Relaxed point defects in HoTa3O9 (P21/m)

Each is one defect in a periodic cell, named by the atoms that it adds and removes. Nearby atoms may have rearranged, and its site needn't be the most stable one. Unless it was free, the lattice is the bulk crystal's, which may come from another functional.

One interstitial Br atom (BrHo8O72Ta24, charge -1), loosely relaxed in r2SCAN:
105
Lattice="-0.3562 7.4311 8.2085 0.3562 7.4311 -8.2085 -10.4634 7.4311 0.0027" pbc="T T T"
O -8.486 14.488 -7.207
O -0.723 7.698 -6.806
O -5.728 10.633 -6.423
Ta -7.451 11.215 -5.755
Ta -2.187 7.39 -5.701
Ta -2.185 11.181 -5.7
O -2.786 9.287 -5.629
Ta -7.569 14.847 -5.625
O -6.764 13.004 -5.402
Br -9.653 16.719 -5.324
Ho -4.864 9.285 -4.682
O -3.747 7.099 -4.355
O -8.929 11.437 -4.406
O -3.747 11.474 -4.355
O -8.765 14.235 -4.234
O -6.427 10.803 -3.868
O -1.242 7.682 -3.828
O -1.243 10.892 -3.827
O -6.33 15.084 -3.749
Ho -0.04 5.548 -3.589
Ho -5.277 13.009 -3.627
O -8.616 9.287 -2.852
O -3.372 9.287 -2.853
O -8.336 16.718 -2.732
O -2.139 5.544 -2.575
Ho -0.097 9.287 -2.635
O -2.141 13.029 -2.575
Ta -2.805 7.41 -2.51
Ta -7.849 11.072 -2.503
Ta -2.805 11.163 -2.509
O -7.211 12.944 -2.446
Ta -7.782 14.849 -2.435
O -9.598 11.694 -1.867
O -9.65 14.538 -1.867
O -9.651 18.898 -1.866
O -4.48 6.899 -1.806
O -4.481 11.674 -1.807
O -4.391 14.395 -1.783
O -1.579 7.944 -1.17
O -1.579 10.631 -1.169
O -1.615 3.238 -1.13
O -6.935 7.906 -0.959
O -6.936 10.668 -0.959
O -6.91 15.271 -0.869
O -6.91 18.165 -0.87
O -9.945 16.718 -0.372
O -9.877 9.287 -0.312
O -4.727 9.287 -0.165
O -4.634 16.718 -0.188
Ta -10.429 11.131 -0.118
Ta -5.194 3.716 0.004
O -0.539 5.607 -0.036
Ta -0.025 7.398 0.039
Ta -0.026 11.177 0.04
O -0.54 12.967 -0.035
Ta -5.195 14.857 0.006
O -5.79 5.55 0.113
Ta -5.293 7.418 0.061
Ta -5.294 11.154 0.061
O -5.79 13.023 0.114
O -3.496 7.01 0.864
O -3.497 11.564 0.864
O -8.815 14.422 0.925
O -8.815 19.014 0.926
O -8.843 11.516 1.002
O -3.663 4.199 1.094
O -3.661 14.375 1.09
O -1.08 3.446 1.4
O -0.846 7.938 1.726
O -0.847 10.635 1.726
O -5.993 7.671 1.796
O -5.996 10.902 1.796
O -6.084 15.371 1.786
Ta -2.615 7.367 2.445
Ta -2.615 11.207 2.444
O -3.171 9.287 2.496
Ta -7.808 14.789 2.455
O -8.404 16.718 2.509
Ta -7.928 11.155 2.586
O -7.417 9.285 2.706
O -1.851 5.595 2.829
O -7.122 13 2.806
O -1.85 12.979 2.829
Ho -5.309 9.286 3.462
Ho -10.425 16.718 3.573
O -4.053 7.082 3.771
O -4.053 11.492 3.77
O -9.287 14.568 3.802
O -9.122 11.771 3.976
O -1.551 7.775 4.31
O -1.551 10.799 4.31
O -6.784 15.201 4.341
O -6.687 10.92 4.46
Ho -0.396 5.595 4.621
Ho -5.635 12.997 4.58
O -3.804 9.287 5.278
Ta -3.047 7.515 5.655
Ta -3.048 11.059 5.655
Ta -8.206 14.933 5.706
Ta -8.14 11.156 5.774
O -7.567 13.061 5.763
O -9.953 14.311 6.342
O -4.747 11.61 6.425
O -1.973 7.903 7.08
Ta -10.787 14.875 8.092

One interstitial Br atom (BrHo8O72Ta24, charge +1), loosely relaxed in r2SCAN:
105
Lattice="-0.3562 7.4311 8.2085 0.3562 7.4311 -8.2085 -10.4634 7.4311 0.0027" pbc="T T T"
O -8.419 14.45 -7.235
O -0.465 7.941 -6.429
O -5.689 10.64 -6.435
Ta -2.179 7.381 -5.722
O -2.783 9.293 -5.698
Ta -7.419 11.212 -5.709
Ta -2.204 11.199 -5.749
Ta -7.482 14.804 -5.693
O -6.717 13.01 -5.34
Ho -4.856 9.304 -4.674
Ho -10.088 16.724 -4.608
O -8.908 11.483 -4.369
O -3.677 11.519 -4.396
O -3.675 7.098 -4.346
O -8.927 14.53 -4.345
O -1.188 7.752 -3.871
O -1.164 10.828 -3.877
O -6.389 10.822 -3.835
O -6.389 15.194 -3.831
Ho -5.237 13.021 -3.581
Ho -0.018 5.598 -3.543
O -3.35 9.319 -3.029
O -8.584 9.29 -2.853
O -8.593 16.717 -2.828
O -2.114 5.601 -2.556
O -2.12 13.032 -2.622
Ta -2.723 7.511 -2.52
Ta -7.877 11.097 -2.494
Ta -2.644 11.13 -2.541
O -7.263 12.999 -2.546
Ta -7.837 14.925 -2.463
O -4.442 6.899 -1.753
O -9.605 11.641 -1.781
O -4.37 11.59 -1.719
O -9.513 14.316 -1.741
O -4.379 14.354 -1.741
O -9.529 19.122 -1.75
O -1.32 7.897 -1.231
O -1.444 10.913 -1.15
O -1.656 3.308 -0.979
O -6.902 7.861 -0.95
O -6.88 10.688 -0.977
O -6.849 15.32 -0.956
O -6.858 18.073 -0.981
Br -2.981 8.96 -0.296
O -9.903 9.307 -0.178
O -4.595 16.703 -0.169
O -9.873 16.744 -0.086
Ta -10.443 7.448 -0.002
O -4.777 9.268 0.017
Ta -10.447 11.164 0
Ta -5.324 11.296 0.038
Ta -10.335 14.848 0.039
Ta -5.185 14.894 0.014
Ta -5.202 18.508 -0.011
Ta -10.371 18.628 0.026
Ta -5.353 7.214 0.062
O -5.942 5.478 0.196
O -0.537 5.595 0.185
O -5.87 13.048 0.226
O -0.512 13.033 0.245
O -3.565 4.153 0.951
O -3.584 11.546 0.969
O -8.776 11.592 0.973
O -8.689 14.406 0.963
O -3.565 14.381 0.998
O -8.705 19.063 0.968
O -3.737 6.802 1.159
O -0.822 3.235 1.765
O -6.106 7.895 1.783
O -0.848 7.887 1.751
O -6.083 10.68 1.787
O -0.836 10.668 1.761
O -6.035 15.361 1.789
Ta -2.582 7.336 2.519
Ta -7.828 11.211 2.506
Ta -2.567 11.214 2.489
Ta -7.768 14.814 2.515
O -8.38 9.295 2.586
O -3.13 9.281 2.585
O -8.362 16.724 2.565
O -1.847 13.002 2.848
O -1.827 5.569 2.851
O -7.078 13.006 2.864
Ho -5.207 9.289 3.561
Ho -10.436 16.724 3.559
O -4.042 11.478 3.833
O -9.267 14.533 3.836
O -4.054 7.133 3.871
O -9.277 11.48 3.854
O -1.533 7.765 4.374
O -6.746 10.822 4.372
O -1.529 10.827 4.378
O -6.752 15.199 4.379
Ho -5.603 12.987 4.632
Ho -0.358 5.573 4.652
O -3.741 9.306 5.377
Ta -3.01 7.518 5.73
Ta -8.205 11.081 5.734
Ta -2.999 11.106 5.721
O -7.64 13.009 5.657
Ta -8.232 14.919 5.725
O -9.972 14.384 6.43
O -4.749 11.633 6.451
O -2.018 7.862 7.245

One interstitial Br atom (BrHo8O72Ta24, charge +3), loosely relaxed in r2SCAN:
105
Lattice="-0.3562 7.4311 8.2085 0.3562 7.4311 -8.2085 -10.4634 7.4311 0.0027" pbc="T T T"
O -8.423 14.432 -7.234
O -0.484 7.9 -6.423
O -5.703 10.647 -6.441
Ta -2.222 7.367 -5.715
O -2.797 9.278 -5.653
Ta -7.423 11.221 -5.734
Ta -2.246 11.206 -5.731
Ta -7.44 14.8 -5.724
O -6.706 12.998 -5.358
Ho -4.807 9.315 -4.6
Ho -10.08 16.714 -4.65
O -3.685 7.103 -4.35
O -3.696 11.453 -4.363
O -8.912 14.541 -4.379
O -8.902 11.467 -4.346
O -1.177 7.752 -3.827
O -6.406 10.788 -3.804
O -1.166 10.809 -3.841
O -6.385 15.182 -3.838
Ho -0.017 5.588 -3.557
Ho -5.231 13.01 -3.552
O -8.575 9.269 -2.829
O -3.354 9.285 -2.827
O -8.6 16.721 -2.85
O -2.09 5.56 -2.554
O -7.328 12.997 -2.6
O -2.078 12.992 -2.571
Ta -2.661 7.476 -2.495
Ta -7.924 11.077 -2.549
Ta -2.599 11.079 -2.495
Ta -7.863 14.941 -2.505
O -4.391 6.938 -1.763
O -9.656 11.573 -1.79
O -4.374 11.62 -1.772
O -9.584 14.361 -1.76
O -4.365 14.398 -1.78
O -9.625 19.044 -1.757
O -1.82 3.202 -0.966
O -1.652 7.847 -0.963
O -6.889 7.915 -0.959
O -1.649 10.674 -0.963
O -6.872 15.282 -0.972
O -6.892 18.121 -0.965
O -7 10.941 -0.803
O -9.939 9.248 -0.221
O -4.654 9.282 -0.241
O -4.597 16.784 -0.225
Ta -0.184 3.579 -0.072
O -9.844 16.666 -0.128
Ta -5.252 3.767 0.001
Ta -5.245 7.384 0.012
Ta -0.053 7.4 -0.032
Ta -5.049 11.058 -0.006
O -5.802 13.064 0.011
Ta -0.021 14.795 0.035
Ta -5.136 15.02 -0.038
Ta -10.445 18.509 0.013
O -0.48 5.531 0.136
O -5.847 5.586 0.181
Br -7.689 12.652 0.242
O -0.526 12.953 0.209
O -3.592 4.19 0.976
O -3.557 7.014 0.952
O -3.528 11.621 0.983
O -8.622 14.238 0.991
O -3.584 14.399 0.984
O -8.772 18.994 0.98
O -9.011 11.438 1.076
O -0.902 3.169 1.745
O -6.049 7.929 1.766
O -0.779 7.859 1.777
O -0.812 10.621 1.796
O -6.028 10.69 1.763
O -6.043 15.356 1.767
Ta -2.562 7.356 2.474
O -3.11 9.281 2.542
Ta -2.521 11.193 2.517
O -8.34 9.291 2.578
Ta -7.725 11.171 2.598
Ta -7.717 14.882 2.64
O -8.385 16.707 2.551
O -1.847 5.555 2.833
O -7.083 13.017 2.945
O -1.85 13 2.855
Ho -5.173 9.243 3.561
Ho -10.441 16.692 3.584
O -4.028 7.085 3.811
O -4.051 11.462 3.828
O -9.268 11.475 3.859
O -9.268 14.543 3.864
O -1.518 7.748 4.36
O -6.77 10.791 4.355
O -1.542 10.814 4.37
O -6.749 15.201 4.392
Ho -0.367 5.562 4.614
Ho -5.592 13.017 4.661
O -3.727 9.273 5.332
Ta -2.973 7.485 5.715
Ta -3.073 11.091 5.674
O -7.656 12.998 5.677
Ta -8.265 11.087 5.753
Ta -8.27 14.885 5.791
O -4.784 11.657 6.418
O -9.985 14.335 6.449
O -2.029 7.825 7.252

One interstitial Br atom (BrHo8O72Ta24, charge +5), loosely relaxed in r2SCAN:
105
Lattice="-0.3562 7.4311 8.2085 0.3562 7.4311 -8.2085 -10.4634 7.4311 0.0027" pbc="T T T"
O -0.461 7.925 -6.479
O -5.696 10.643 -6.444
Ta -7.404 11.164 -5.792
Ta -2.23 7.38 -5.735
Ta -2.233 11.193 -5.733
O -2.77 9.285 -5.649
Ta -7.417 14.76 -5.575
O -6.734 12.972 -5.346
Ho -4.835 9.286 -4.613
Ho -10.089 16.724 -4.632
O -3.682 7.11 -4.376
O -8.938 11.483 -4.366
O -3.686 11.46 -4.368
O -8.942 14.5 -4.353
O -1.179 7.753 -3.83
O -6.426 10.806 -3.835
O -1.185 10.817 -3.82
O -6.426 15.174 -3.833
Ho -0.078 5.619 -3.569
Ho -5.219 12.973 -3.542
O -8.609 9.279 -2.883
O -3.375 9.284 -2.831
O -8.598 16.712 -2.827
Ta -7.994 11.156 -2.67
O -2.105 5.572 -2.531
Ta -2.645 7.497 -2.49
Ta -2.656 11.071 -2.475
O -7.293 12.978 -2.518
O -2.117 13 -2.532
Ta -7.911 14.919 -2.418
O -4.42 6.969 -1.768
O -4.433 11.589 -1.762
O -9.641 11.688 -1.762
O -4.382 14.362 -1.783
O -9.639 14.377 -1.737
O -9.631 19.064 -1.734
O -1.565 3.22 -0.989
O -1.655 7.895 -0.971
O -1.653 10.711 -0.955
O -7.105 7.98 -0.947
O -7.158 10.534 -0.882
O -6.909 15.291 -0.943
O -6.911 18.144 -0.94
O -9.489 9.301 -0.381
O -4.869 9.278 -0.191
O -9.81 16.726 -0.174
O -4.689 16.713 -0.208
Ta -0.07 3.943 0.031
Ta -0.003 7.523 0.008
Ta -0.086 14.677 0.01
Ta -5.198 14.853 -0.031
Ta -10.449 18.502 0.008
O -5.813 5.587 0.15
Ta -5.076 7.347 0.064
Br -7.858 9.178 0.085
Ta -5.119 11.202 0.071
O -5.825 12.981 0.141
O -0.651 5.638 0.227
O -0.607 12.969 0.243
O -8.719 7.284 0.923
O -3.559 4.154 0.963
O -3.497 6.971 0.977
O -8.8 11.458 0.992
O -3.53 11.586 0.979
O -8.814 14.386 0.956
O -3.553 14.411 0.955
O -8.812 19.074 0.985
O -0.83 3.224 1.73
O -6.105 7.906 1.752
O -0.821 7.945 1.783
O -0.822 10.642 1.781
O -6.108 10.668 1.77
O -6.047 15.359 1.752
Ta -7.753 14.831 2.389
Ta -2.537 7.377 2.549
Ta -2.543 11.2 2.538
O -8.396 16.715 2.54
O -8.361 9.295 2.634
O -3.13 9.287 2.568
Ta -7.805 11.253 2.588
O -1.853 5.562 2.845
O -1.851 13.012 2.838
O -7.091 13.037 2.861
Ho -5.2 9.306 3.579
Ho -10.467 16.728 3.557
O -9.309 14.503 3.811
O -4.036 7.113 3.854
O -9.298 11.493 3.876
O -4.034 11.461 3.853
O -1.532 7.741 4.371
O -6.778 10.843 4.389
O -1.533 10.833 4.368
O -6.782 15.2 4.354
Ho -0.444 5.5 4.645
Ho -5.578 13.011 4.657
O -3.712 9.287 5.378
Ta -8.366 14.825 5.475
Ta -3.007 7.494 5.734
O -7.649 13.023 5.684
Ta -8.254 11.077 5.773
Ta -2.991 11.076 5.751
O -4.728 11.636 6.437
O -9.994 14.336 6.445
O -1.939 7.92 7.218
Ta -5.562 11.139 8.179

One interstitial Br atom (BrHo8O72Ta24, atomic moments summing to 0.9 μB), loosely relaxed in r2SCAN:
105
Lattice="-0.3562 7.4311 8.2085 0.3562 7.4311 -8.2085 -10.4634 7.4311 0.0027" pbc="T T T"
O -8.492 14.479 -7.213
O -0.686 7.776 -6.751
O -5.719 10.628 -6.427
Ta -7.445 11.194 -5.752
Ta -2.197 7.387 -5.706
Ta -2.197 11.186 -5.706
Ta -7.517 14.767 -5.663
O -2.792 9.286 -5.626
O -6.707 12.985 -5.418
Br -9.673 16.72 -5.349
Ho -4.852 9.286 -4.667
O -3.74 7.103 -4.354
O -8.92 11.448 -4.411
O -3.739 11.47 -4.354
O -8.756 14.252 -4.273
O -6.428 10.797 -3.867
O -1.234 7.687 -3.825
O -1.234 10.886 -3.826
O -6.322 15.085 -3.764
Ho -0.037 5.553 -3.598
Ho -5.266 13.003 -3.608
O -8.623 9.287 -2.86
O -3.357 9.287 -2.845
O -8.363 16.718 -2.777
O -2.136 5.544 -2.575
Ho -0.116 9.287 -2.595
O -2.136 13.029 -2.575
Ta -2.79 7.411 -2.506
Ta -7.858 11.072 -2.506
Ta -2.79 11.162 -2.507
O -7.226 12.949 -2.465
Ta -7.783 14.852 -2.451
O -9.608 11.687 -1.861
O -9.646 14.532 -1.866
O -9.645 18.905 -1.866
O -4.476 6.906 -1.801
O -4.476 11.667 -1.801
O -4.395 14.385 -1.783
O -1.57 7.937 -1.16
O -1.57 10.637 -1.16
O -1.641 3.245 -1.103
O -6.936 7.9 -0.963
O -6.936 10.674 -0.964
O -6.907 15.27 -0.89
O -6.907 18.167 -0.89
O -9.943 16.718 -0.353
O -9.886 9.287 -0.309
O -4.714 9.287 -0.189
O -4.644 16.718 -0.192
Ta -10.452 11.129 -0.121
Ta -5.198 3.716 0.003
O -0.552 5.598 0.002
Ta -5.286 7.426 0.044
Ta -5.286 11.146 0.044
O -0.551 12.976 0.002
Ta -5.198 14.857 0.003
O -5.786 5.562 0.146
Ta -0.017 7.391 0.053
Ta -0.018 11.183 0.053
O -5.785 13.011 0.145
O -3.509 7.015 0.872
O -3.509 11.559 0.873
O -8.802 14.417 0.929
O -8.803 19.019 0.93
O -8.849 11.526 0.996
O -3.633 4.19 1.06
O -3.633 14.383 1.06
O -1.043 3.365 1.457
O -0.845 7.935 1.731
O -0.845 10.638 1.731
O -6.011 7.769 1.79
O -6.012 10.805 1.79
O -6.075 15.376 1.781
Ta -2.621 7.368 2.446
Ta -2.62 11.205 2.447
O -3.178 9.287 2.512
Ta -7.874 11.237 2.546
Ta -7.802 14.81 2.456
O -8.406 16.718 2.501
O -7.643 9.286 2.746
O -1.85 5.589 2.82
O -7.063 13.019 2.79
O -1.85 12.984 2.82
Ho -5.332 9.287 3.484
Ho -10.438 16.718 3.574
O -4.053 7.073 3.775
O -4.052 11.501 3.775
O -9.277 14.557 3.797
O -9.112 11.754 3.936
O -1.553 7.772 4.317
O -1.553 10.801 4.317
O -6.785 15.207 4.341
O -6.679 10.92 4.444
Ho -0.394 5.589 4.611
Ho -5.622 13.002 4.601
O -3.808 9.287 5.275
Ta -3.052 7.514 5.658
Ta -3.052 11.06 5.658
O -7.582 13.056 5.744
Ta -8.214 14.933 5.703
Ta -8.14 11.153 5.757
O -9.965 14.318 6.347
O -4.751 11.62 6.426
O -1.998 7.897 7.106
Ta -10.809 14.876 8.088

One interstitial Br atom (BrHo8O72Ta24, charge +2, atomic moments summing to 0.9 μB), loosely relaxed in r2SCAN:
105
Lattice="-0.3562 7.4311 8.2085 0.3562 7.4311 -8.2085 -10.4634 7.4311 0.0027" pbc="T T T"
O -8.429 14.439 -7.219
O -5.71 10.63 -6.454
O -0.485 7.906 -6.419
Ta -2.221 7.369 -5.706
O -2.808 9.276 -5.658
Ta -7.432 11.231 -5.723
Ta -2.243 11.204 -5.741
Ta -7.441 14.811 -5.713
O -6.699 13.009 -5.363
Ho -10.073 16.723 -4.657
Ho -4.83 9.305 -4.609
O -3.697 7.102 -4.36
O -8.909 11.474 -4.361
O -3.692 11.459 -4.372
O -8.913 14.538 -4.37
O -1.157 10.804 -3.856
O -1.181 7.752 -3.829
O -6.396 10.816 -3.842
O -6.393 15.186 -3.825
Ho -0.011 5.576 -3.552
Ho -5.232 13.001 -3.552
O -8.601 9.274 -2.833
O -3.36 9.284 -2.849
O -8.598 16.716 -2.845
O -2.087 5.564 -2.557
O -7.321 12.993 -2.59
O -2.07 12.996 -2.575
Ta -2.663 7.483 -2.486
Ta -7.883 11.058 -2.522
Ta -2.59 11.078 -2.511
Ta -7.877 14.931 -2.49
O -4.395 6.917 -1.762
O -9.618 11.589 -1.764
O -4.345 11.597 -1.779
O -4.364 14.386 -1.776
O -9.622 19.061 -1.768
O -9.598 14.368 -1.75
O -1.778 3.224 -0.966
O -1.701 7.878 -0.957
O -6.806 10.663 -1.016
O -1.656 10.699 -0.97
O -6.871 15.248 -0.955
O -6.881 18.093 -0.985
O -6.875 7.89 -0.943
O -4.525 9.198 -0.214
O -9.922 9.268 -0.2
O -9.897 16.703 -0.182
O -4.578 16.762 -0.224
Ta -0.131 3.625 -0.058
Ta -5.259 3.746 -0.001
Ta -5.243 7.348 0.019
Ta -0.067 7.421 -0.008
Ta -5.044 10.94 -0.049
O -5.739 12.986 -0.038
Ta -0.013 14.819 0.027
Ta -5.124 15.016 -0.032
Ta -10.45 18.538 0.011
O -0.539 5.555 0.117
O -5.856 5.554 0.183
O -0.538 12.981 0.197
Br -7.524 12.707 0.267
O -3.594 4.167 0.965
O -3.575 6.943 0.981
O -3.539 11.595 0.969
O -3.586 14.386 0.992
O -8.776 18.998 0.972
O -9.04 11.516 1.136
O -8.878 14.481 1.113
O -0.906 3.169 1.747
O -6.025 10.655 1.736
O -6.072 15.308 1.735
O -6.047 7.92 1.765
O -0.853 7.918 1.775
O -0.824 10.642 1.789
Ta -2.584 7.356 2.484
O -3.141 9.282 2.548
Ta -2.547 11.196 2.5
O -8.329 9.301 2.575
Ta -7.728 11.203 2.556
Ta -7.775 14.871 2.604
O -8.361 16.734 2.599
O -1.849 5.559 2.838
O -1.857 12.998 2.859
O -7.093 13.028 2.998
Ho -5.19 9.26 3.573
Ho -10.446 16.709 3.581
O -4.044 7.092 3.833
O -4.051 11.467 3.832
O -9.261 11.468 3.863
O -9.28 14.544 3.89
O -1.523 7.753 4.367
O -6.768 10.802 4.351
O -1.54 10.811 4.373
O -6.764 15.225 4.408
Ho -0.359 5.571 4.62
Ho -5.592 13.017 4.672
O -3.728 9.276 5.344
Ta -2.974 7.486 5.716
Ta -8.26 11.091 5.736
Ta -3.054 11.092 5.689
O -7.658 13.002 5.697
Ta -8.254 14.903 5.782
O -4.775 11.643 6.425
O -9.978 14.353 6.457
O -2.03 7.844 7.253

One interstitial Br atom (BrHo8O72Ta24, charge +4, atomic moments summing to 0.9 μB), loosely relaxed in r2SCAN:
105
Lattice="-0.3562 7.4311 8.2085 0.3562 7.4311 -8.2085 -10.4634 7.4311 0.0027" pbc="T T T"
O -8.435 14.423 -7.24
O -0.454 7.936 -6.453
O -5.668 10.636 -6.412
Ta -2.157 7.404 -5.797
Ta -2.154 11.175 -5.807
O -2.795 9.29 -5.654
Ta -7.382 11.193 -5.665
Ta -7.468 14.807 -5.723
O -6.721 13.014 -5.349
Ho -4.856 9.282 -4.641
Ho -10.065 16.719 -4.609
O -3.698 7.095 -4.37
O -8.897 11.469 -4.364
O -3.702 11.49 -4.381
O -8.917 14.543 -4.363
O -1.179 7.758 -3.853
O -1.18 10.816 -3.86
O -6.394 10.829 -3.829
O -6.405 15.193 -3.815
Ho 0.009 5.591 -3.567
Ho -5.3 13.07 -3.561
O -8.592 9.287 -2.842
O -3.342 9.29 -2.836
O -8.604 16.719 -2.828
Ta -2.752 7.401 -2.674
Ta -2.76 11.181 -2.698
O -2.046 5.589 -2.524
Ta -7.892 11.087 -2.489
O -7.336 13.01 -2.543
O -2.046 12.987 -2.526
Ta -7.872 14.933 -2.473
O -4.396 6.91 -1.766
O -9.622 11.651 -1.791
O -4.395 11.655 -1.767
O -9.64 14.405 -1.757
O -4.388 14.374 -1.756
O -9.632 19.039 -1.757
O -1.666 3.285 -0.96
O -6.893 7.865 -0.96
O -1.751 7.988 -0.956
O -1.72 10.619 -0.977
O -6.895 10.707 -0.964
O -6.877 15.296 -0.954
O -6.876 18.122 -0.963
O -4.777 9.275 -0.306
O -9.911 9.293 -0.212
O -4.592 16.714 -0.171
Br -2.53 9.337 -0.059
O -10.009 16.724 -0.13
Ta -5.316 7.29 0.024
Ta -10.429 7.443 -0.035
Ta -10.43 11.16 -0.034
Ta -5.322 11.261 0.015
Ta -5.206 14.912 0
Ta -5.211 18.516 0
Ta -10.298 14.804 0.075
Ta -10.28 18.663 0.08
O -5.817 5.522 0.235
O -0.564 5.591 0.156
O -5.791 13.034 0.245
O -0.557 12.991 0.163
O -3.523 7.212 0.925
O -3.485 11.291 0.891
O -3.551 4.184 0.954
O -8.788 11.589 0.967
O -8.705 14.396 0.976
O -3.549 14.385 0.964
O -8.685 19.055 0.976
O -0.808 3.213 1.749
O -6.065 7.903 1.769
O -0.818 7.877 1.792
O -6.059 10.666 1.767
O -0.805 10.707 1.795
O -6.028 15.363 1.795
Ta -2.553 7.345 2.549
Ta -7.821 11.198 2.485
Ta -7.745 14.81 2.539
O -8.36 9.288 2.568
O -3.093 9.285 2.65
Ta -2.541 11.226 2.562
O -8.345 16.719 2.565
O -1.865 5.546 2.852
O -7.077 12.992 2.855
O -1.867 13.028 2.851
Ho -5.205 9.284 3.56
Ho -10.426 16.713 3.564
O -4.046 7.077 3.847
O -9.271 11.463 3.843
O -4.044 11.503 3.837
O -9.255 14.537 3.843
O -1.535 7.735 4.378
O -6.759 10.814 4.388
O -1.538 10.836 4.37
O -6.751 15.176 4.379
Ho -0.347 5.56 4.641
Ho -5.652 12.945 4.644
O -3.721 9.289 5.371
Ta -8.224 11.073 5.73
O -7.688 12.996 5.664
Ta -8.242 14.919 5.726
Ta -3.008 7.5 5.751
Ta -3.013 11.076 5.755
O -9.976 14.362 6.422
O -4.746 11.628 6.451
O -2.026 7.861 7.253

One interstitial Br atom (BrHo8O72Ta24, charge +5), loosely relaxed in HSE06:
105
Lattice="-0.3562 7.4311 8.2085 0.3562 7.4311 -8.2085 -10.4634 7.4311 0.0027" pbc="T T T"
O -0.485 7.924 -6.485
O -5.698 10.648 -6.46
Ta -7.388 11.163 -5.808
Ta -2.231 7.389 -5.728
Ta -2.232 11.185 -5.725
O -2.783 9.286 -5.635
Ta -7.426 14.766 -5.605
O -6.764 12.969 -5.347
Ho -4.834 9.285 -4.602
Ho -10.07 16.718 -4.614
O -3.687 7.117 -4.361
O -8.963 11.491 -4.386
O -3.689 11.457 -4.356
O -8.933 14.528 -4.331
O -6.439 10.813 -3.854
O -1.181 7.749 -3.84
O -1.184 10.822 -3.835
O -6.418 15.152 -3.822
Ho -0.093 5.654 -3.575
Ho -5.234 12.982 -3.545
O -8.607 9.283 -2.898
O -3.363 9.286 -2.833
O -8.574 16.717 -2.812
Ta -8.037 11.173 -2.729
O -2.105 5.574 -2.546
Ta -2.658 7.494 -2.492
Ta -2.665 11.077 -2.485
O -7.3 12.966 -2.53
O -2.109 12.999 -2.545
Ta -7.899 14.916 -2.439
O -4.409 6.986 -1.755
O -4.416 11.582 -1.753
O -9.635 11.68 -1.758
O -4.356 14.367 -1.77
O -9.624 14.383 -1.733
O -9.622 19.056 -1.728
O -1.56 3.232 -0.999
O -1.644 7.876 -0.991
O -1.649 10.718 -0.978
O -6.888 15.264 -0.962
O -6.893 18.17 -0.953
O -7.16 7.997 -0.934
O -7.19 10.545 -0.898
O -9.448 9.292 -0.38
O -4.95 9.284 -0.182
O -9.838 16.723 -0.17
O -4.699 16.716 -0.209
Ta -0.071 3.939 0.035
Br -7.814 9.25 0.008
Ta -0.066 14.66 0.032
Ta -10.462 14.948 0.001
Ta -5.192 14.857 -0.04
Ta -10.457 18.501 -0.002
O -5.79 5.594 0.143
Ta -5.069 7.345 0.088
Ta -5.083 11.218 0.095
O -5.796 12.977 0.137
O -0.637 5.629 0.224
O -0.604 12.961 0.242
O -3.57 4.144 0.983
O -3.492 6.996 0.982
O -8.774 7.21 0.983
O -8.816 11.449 1.017
O -3.506 11.574 0.987
O -8.82 14.41 0.967
O -3.564 14.43 0.975
O -8.819 19.031 0.981
O -0.848 3.223 1.719
O -6.055 15.354 1.74
O -6.093 7.878 1.775
O -0.834 7.936 1.775
O -0.835 10.642 1.777
O -6.104 10.693 1.773
Ta -7.744 14.833 2.389
Ta -2.532 7.381 2.566
O -3.134 9.286 2.586
Ta -7.801 11.24 2.594
Ta -2.532 11.194 2.564
O -8.386 16.715 2.557
O -8.333 9.295 2.651
O -1.873 5.56 2.846
O -1.873 13.015 2.842
O -7.115 13.037 2.864
Ho -10.465 16.721 3.526
Ho -5.19 9.293 3.606
O -9.324 14.502 3.81
O -4.029 7.119 3.866
O -9.291 11.474 3.89
O -4.032 11.452 3.864
O -6.795 15.194 4.346
O -1.53 7.737 4.359
O -1.53 10.839 4.359
O -6.771 10.859 4.396
Ho -0.454 5.481 4.637
Ho -5.592 13.014 4.658
O -3.688 9.286 5.387
Ta -8.395 14.821 5.459
Ta -2.988 7.492 5.742
Ta -2.987 11.079 5.747
O -7.655 13.034 5.679
Ta -8.248 11.084 5.768
O -4.71 11.634 6.444
O -9.986 14.332 6.452
O -1.914 7.907 7.208
Ta -5.55 11.138 8.17
